Relaxed crystal structures

Mg4Al6O13 (I-43m), relaxed in r2SCAN:
{"group": "I-43m", "cell": {"a": 8.304}, "sites": [["Mg", "8c", 0.1467, 0.1467, 0.1467], ["Al", "12d", 0.25, 0.5, 0], ["O", "24g", 0.1298, 0.1298, 0.3843], ["O", "2a", 0, 0, 0]]}

Mg4Al6OS12 (I-43m), relaxed in r2SCAN:
{"group": "I-43m", "cell": {"a": 10.132}, "sites": [["Mg", "8c", 0.1225, 0.1225, 0.1225], ["Al", "12d", 0.25, 0.5, 0], ["S", "24g", 0.126, 0.126, 0.3675], ["O", "2a", 0, 0, 0]]}

Mg4Al6S13 (I-43m), relaxed in r2SCAN:
{"group": "I-43m", "cell": {"a": 10.404}, "sites": [["Mg", "8c", 0.1422, 0.1422, 0.1422], ["Al", "12d", 0.25, 0.5, 0], ["S", "24g", 0.1289, 0.1289, 0.3772], ["S", "2a", 0, 0, 0]]}

Be4Al6O12S (I-43m), relaxed in r2SCAN:
{"group": "I-43m", "cell": {"a": 7.981}, "sites": [["Be", "8c", 0.1678, 0.1678, 0.1678], ["Al", "12d", 0.25, 0.5, 0], ["O", "24g", 0.1309, 0.1309, 0.3694], ["S", "2a", 0, 0, 0]]}

Mg4Al6O12Te (I-43m), relaxed in r2SCAN:
{"group": "I-43m", "cell": {"a": 8.697}, "sites": [["Mg", "8c", 0.1859, 0.1859, 0.1859], ["Al", "12d", 0.25, 0.5, 0], ["O", "24g", 0.1415, 0.1415, 0.4049], ["Te", "2a", 0, 0, 0]]}

Mg4Al6O12Te (I-43m), relaxed in HSEsol:
{"group": "I-43m", "cell": {"a": 8.655}, "sites": [["Mg", "8c", 0.1858, 0.1858, 0.1858], ["Al", "12d", 0.25, 0.5, 0], ["O", "24g", 0.1418, 0.1418, 0.4049], ["Te", "2a", 0, 0, 0]]}

Ca4Al6S13 (I-43m), relaxed in r2SCAN:
{"group": "I-43m", "cell": {"a": 10.889}, "sites": [["Ca", "8c", 0.1471, 0.1471, 0.1471], ["Al", "12d", 0.25, 0.5, 0], ["S", "24g", 0.1393, 0.1393, 0.3962], ["S", "2a", 0, 0, 0]]}

Li4BaAl6O12 (I-43m), relaxed in r2SCAN:
{"group": "I-43m", "cell": {"a": 8.514}, "sites": [["Li", "8c", 0.2327, 0.2327, 0.2327], ["Al", "12d", 0.25, 0.5, 0], ["O", "24g", 0.1341, 0.1341, 0.3936], ["Ba", "2a", 0, 0, 0]]}
